Relaxed surfaces of PdCa2Na7 (Cmcm)

Miller indices refer to the conventional cell with roughly a = 4.0 Å, b = 81.2 Å, c = 4.3 Å. A slab's termination, or an adsorbate's site, needn't be the most stable one. Unless it was free, the lattice is the bulk crystal's, which may come from another functional.

A (010) slab (4 Ca, 14 Na and 2 Pd atoms), relaxed in r2SCAN with the first 14 atoms held:
20
Lattice="4.0732 0 0 0 4.2833 0 0 0 53.2452" pbc="T T F"
Na 2.037 3.212 13.975
Na 0 1.071 16.125
Na 2.037 3.212 18.278
Na 0 1.071 20.436
Na 2.037 3.212 22.59
Na 0 1.071 24.734
Na 2.037 3.212 26.9
Na 0 1.071 28.996
Ca 2.037 3.212 31.398
Ca 0 1.071 33.804
Pd 2.037 3.212 34.327
Pd 2.037 1.071 36.143
Ca 0 3.212 36.666
Ca 2.037 1.071 39.072
Na 0 1.071 7.542
Na 2.037 3.212 9.728
Na 0 1.071 11.853
Na 0 3.212 41.489
Na 2.037 1.071 43.595
Na 0 3.212 45.838

A (111) slab (16 Ca, 56 Na and 8 Pd atoms), relaxed in r2SCAN:
80
Lattice="5.9109 0 0 1.4035 40.3966 0 0 0 25.2777" pbc="T T F"
Ca 3.369 1.458 7.582
Na 3.488 6.258 7.649
Ca 0.491 3.894 7.705
Pd 0.41 1.119 7.807
Na 0.574 8.323 7.862
Na 3.581 10.489 8.019
Na 0.661 12.628 8.094
Na 3.649 14.788 8.145
Na 0.712 16.947 8.189
Na 3.686 19.117 8.23
Na 6.648 21.292 8.281
Na 3.7 23.466 8.337
Na 6.65 25.643 8.405
Na 3.689 27.83 8.479
Na 6.629 29.992 8.525
Na 3.648 32.192 8.547
Na 6.578 34.34 8.538
Ca 3.6 36.75 8.689
Ca 6.523 39.046 8.961
Pd 3.511 39.569 8.962
Pd 3.738 0.916 10.438
Ca 0.772 1.467 10.586
Ca 3.703 3.828 10.575
Na 0.747 6.163 10.712
Na 3.704 8.163 10.789
Na 0.761 10.342 10.912
Na 3.729 12.528 10.989
Na 0.783 14.713 11.04
Na 3.747 16.879 11.087
Na 0.798 19.045 11.135
Na 3.759 21.212 11.181
Na 6.719 23.381 11.233
Na 3.767 25.55 11.289
Na 6.721 27.747 11.358
Na 3.765 29.941 11.429
Na 6.713 32.12 11.453
Na 3.755 34.179 11.526
Ca 6.709 36.474 11.66
Ca 3.745 38.89 11.834
Pd 6.699 39.416 11.843
Pd 0.912 0.765 13.434
Ca 3.866 1.291 13.443
Ca 0.902 3.707 13.617
Na 3.856 6.002 13.752
Na 0.899 8.061 13.825
Na 3.846 10.24 13.849
Na 0.89 12.434 13.919
Na 3.844 14.631 13.989
Na 0.892 16.8 14.045
Na 3.852 18.969 14.097
Na 0.903 21.136 14.143
Na 3.864 23.302 14.191
Na 0.918 25.468 14.237
Na 3.882 27.653 14.289
Na 6.85 29.838 14.365
Na 3.907 32.018 14.489
Na 6.865 34.018 14.565
Ca 3.908 36.352 14.702
Ca 6.84 38.714 14.692
Pd 3.873 39.265 14.839
Pd 4.1 0.612 16.316
Ca 1.088 1.135 16.317
Ca 4.012 3.431 16.589
Na 1.033 5.841 16.74
Na 3.963 7.989 16.73
Na 0.982 10.189 16.753
Na 3.923 12.351 16.799
Na 0.961 14.538 16.873
Na 3.912 16.715 16.941
Na 0.963 18.889 16.996
Na 3.925 21.064 17.047
Na 0.988 23.234 17.089
Na 3.962 25.393 17.133
Na 1.039 27.553 17.184
Na 4.03 29.692 17.259
Na 1.126 31.858 17.416
Pd 7.201 39.062 17.471
Na 4.123 33.923 17.629
Ca 7.12 36.287 17.573
Ca 4.242 38.723 17.695

A (101) slab (28 Ca, 98 Na and 14 Pd atoms), relaxed in r2SCAN with the first 60 atoms held:
140
Lattice="5.9109 0 0 0 80.7393 0 0 0 23.8751" pbc="T T F"
Pd 3.731 0.908 10.462
Ca 0.776 1.431 10.462
Ca 3.731 3.837 10.462
Na 0.776 6.239 10.462
Na 3.731 8.335 10.462
Na 0.776 10.501 10.462
Na 3.731 12.645 10.462
Na 0.776 14.799 10.462
Na 3.731 16.957 10.462
Na 0.776 19.11 10.462
Na 3.731 21.26 10.462
Na 0.776 23.413 10.462
Na 3.731 25.571 10.462
Na 0.776 27.725 10.462
Na 3.731 29.869 10.462
Na 0.776 32.035 10.462
Na 3.731 34.13 10.462
Ca 0.776 36.533 10.462
Ca 3.731 38.939 10.462
Pd 0.776 39.461 10.462
Pd 2.328 41.278 11.938
Ca 5.283 41.801 11.938
Ca 2.328 44.207 11.938
Na 5.283 46.609 11.938
Na 2.328 48.704 11.938
Na 5.283 50.87 11.938
Na 2.328 53.015 11.938
Na 5.283 55.169 11.938
Na 2.328 57.326 11.938
Na 5.283 59.48 11.938
Na 2.328 61.629 11.938
Na 5.283 63.783 11.938
Na 2.328 65.94 11.938
Na 5.283 68.094 11.938
Na 2.328 70.239 11.938
Na 5.283 72.405 11.938
Na 2.328 74.5 11.938
Ca 5.283 76.902 11.938
Ca 2.328 79.308 11.938
Pd 5.283 79.831 11.938
Pd 0.924 0.908 13.413
Ca 3.88 1.431 13.413
Ca 0.924 3.837 13.413
Na 3.88 6.239 13.413
Na 0.924 8.335 13.413
Na 3.88 10.501 13.413
Na 0.924 12.645 13.413
Na 3.88 14.799 13.413
Na 0.924 16.957 13.413
Na 3.88 19.11 13.413
Na 0.924 21.26 13.413
Na 3.88 23.413 13.413
Na 0.924 25.571 13.413
Na 3.88 27.725 13.413
Na 0.924 29.869 13.413
Na 3.88 32.035 13.413
Na 0.924 34.13 13.413
Ca 3.88 36.533 13.413
Ca 0.924 38.939 13.413
Pd 3.88 39.461 13.413
Na 3.535 6.172 7.476
Na 0.614 8.304 7.538
Na 3.66 19.106 7.549
Na 0.705 21.263 7.549
Na 3.57 32.066 7.538
Na 0.58 34.198 7.476
Ca 3.441 1.325 7.572
Ca 0.542 3.754 7.564
Na 3.605 10.488 7.559
Na 0.673 12.641 7.551
Na 3.645 14.799 7.555
Na 0.7 16.949 7.555
Na 3.655 23.421 7.555
Na 0.689 25.571 7.555
Na 3.628 27.729 7.551
Na 0.649 29.882 7.559
Ca 3.498 36.616 7.564
Ca 0.485 39.045 7.572
Pd 0.484 0.955 7.706
Pd 3.439 39.415 7.706
Ca 5.161 44.128 8.946
Ca 2.205 76.981 8.946
Pd 5.094 41.293 9.016
Na 2.218 46.543 8.953
Na 5.195 48.678 9.002
Na 2.258 50.866 9.024
Na 5.223 53.005 9.01
Na 2.276 55.155 9.013
Na 5.237 57.321 9.016
Na 2.284 59.48 9.011
Na 5.239 61.629 9.011
Na 2.281 63.788 9.016
Na 5.231 65.954 9.013
Na 2.268 68.104 9.01
Na 5.213 70.243 9.024
Na 2.24 72.431 9.002
Na 5.174 74.566 8.953
Pd 2.138 79.816 9.016
Ca 2.179 41.808 9.06
Ca 5.134 79.301 9.06
Ca 2.477 41.808 14.815
Ca 5.433 79.301 14.815
Pd 5.473 41.293 14.859
Ca 5.406 44.128 14.929
Na 2.438 46.543 14.922
Na 5.372 48.678 14.873
Na 2.398 50.866 14.851
Na 5.344 53.005 14.865
Na 2.38 55.155 14.862
Na 5.33 57.321 14.859
Na 2.372 59.48 14.864
Na 5.328 61.629 14.864
Na 2.375 63.788 14.859
Na 5.335 65.954 14.862
Na 2.388 68.104 14.865
Na 5.354 70.243 14.851
Na 2.416 72.431 14.873
Na 5.393 74.566 14.922
Ca 2.451 76.981 14.929
Pd 2.518 79.816 14.859
Pd 4.172 0.955 16.169
Pd 1.217 39.415 16.169
Ca 1.215 1.325 16.303
Ca 4.114 3.754 16.311
Na 4.042 8.304 16.337
Na 1.051 10.488 16.316
Na 3.983 12.641 16.325
Na 1.011 14.799 16.32
Na 3.956 16.949 16.32
Na 0.996 19.106 16.326
Na 3.951 21.263 16.326
Na 1.001 23.421 16.32
Na 3.967 25.571 16.32
Na 1.028 27.729 16.325
Na 4.007 29.882 16.316
Na 1.086 32.066 16.337
Ca 1.158 36.616 16.311
Ca 4.171 39.045 16.303
Na 1.121 6.172 16.4
Na 4.076 34.198 16.4

A (131) slab (16 Ca, 56 Na and 8 Pd atoms), relaxed in r2SCAN:
80
Lattice="5.9109 0 0 -1.7005 40.6117 0 0 0 26.522" pbc="T T F"
Na 3.607 21.751 7.735
Na 0.641 24.041 7.924
Na 3.585 26.09 8.146
Ca 3.373 1.525 8.303
Na 0.611 28.226 8.352
Pd 0.412 1.175 8.508
Ca 0.492 3.951 8.559
Na 3.485 6.322 8.635
Na 3.546 30.335 8.565
Na 0.561 32.495 8.707
Na 3.486 34.602 8.834
Na 0.569 8.393 8.956
Ca 0.504 36.978 9.13
Na 3.572 10.572 9.245
Na 0.65 12.716 9.49
Ca 3.424 39.256 9.519
Pd 0.413 39.78 9.549
Na 3.63 14.89 9.833
Na 0.689 17.087 9.909
Na 3.65 19.162 10.348
Na 0.688 21.307 10.303
Na 3.65 23.561 10.746
Na 0.689 25.792 11.006
Pd 3.738 0.825 11.126
Ca 0.772 1.366 11.301
Na 3.641 27.916 11.261
Ca 3.702 3.727 11.416
Na 0.676 30.08 11.454
Na 3.621 32.224 11.633
Na 0.742 6.051 11.673
Na 0.658 34.256 11.817
Na 3.696 8.051 11.858
Na 0.749 10.21 12.115
Ca 3.609 36.535 12.075
Na 3.714 12.355 12.366
Ca 0.646 38.939 12.38
Pd 3.601 39.462 12.416
Na 0.764 14.59 12.579
Na 3.731 16.749 12.987
Na 0.768 18.902 13.092
Na 3.739 21.066 13.43
Na 0.776 23.219 13.535
Na 3.743 25.378 13.943
Pd 0.906 0.506 14.106
Ca 3.862 1.029 14.142
Na 0.793 27.614 14.156
Ca 0.898 3.433 14.447
Na 3.758 29.758 14.407
Na 3.85 5.712 14.705
Na 0.811 31.917 14.664
Na 3.766 33.917 14.849
Na 0.886 7.744 14.889
Na 3.832 9.888 15.068
Ca 0.805 36.241 15.106
Ca 3.735 38.602 15.221
Na 0.866 12.052 15.261
Pd 0.77 39.143 15.396
Na 3.819 14.176 15.516
Na 0.858 16.408 15.776
Na 3.819 18.661 16.219
Na 0.857 20.806 16.174
Na 3.818 22.881 16.613
Na 0.877 25.078 16.689
Pd 4.094 0.188 16.973
Ca 1.083 0.712 17.003
Na 3.857 27.252 17.032
Na 0.935 29.397 17.277
Ca 4.004 2.99 17.392
Na 3.938 31.575 17.566
Na 1.022 5.366 17.688
Na 3.947 7.473 17.815
Na 1.022 33.646 17.887
Na 0.962 9.633 17.957
Ca 4.016 36.017 17.963
Pd 4.096 38.793 18.014
Na 3.896 11.742 18.171
Ca 1.135 38.443 18.219
Na 0.922 13.878 18.376
Na 3.867 15.927 18.598
Na 0.901 18.217 18.787
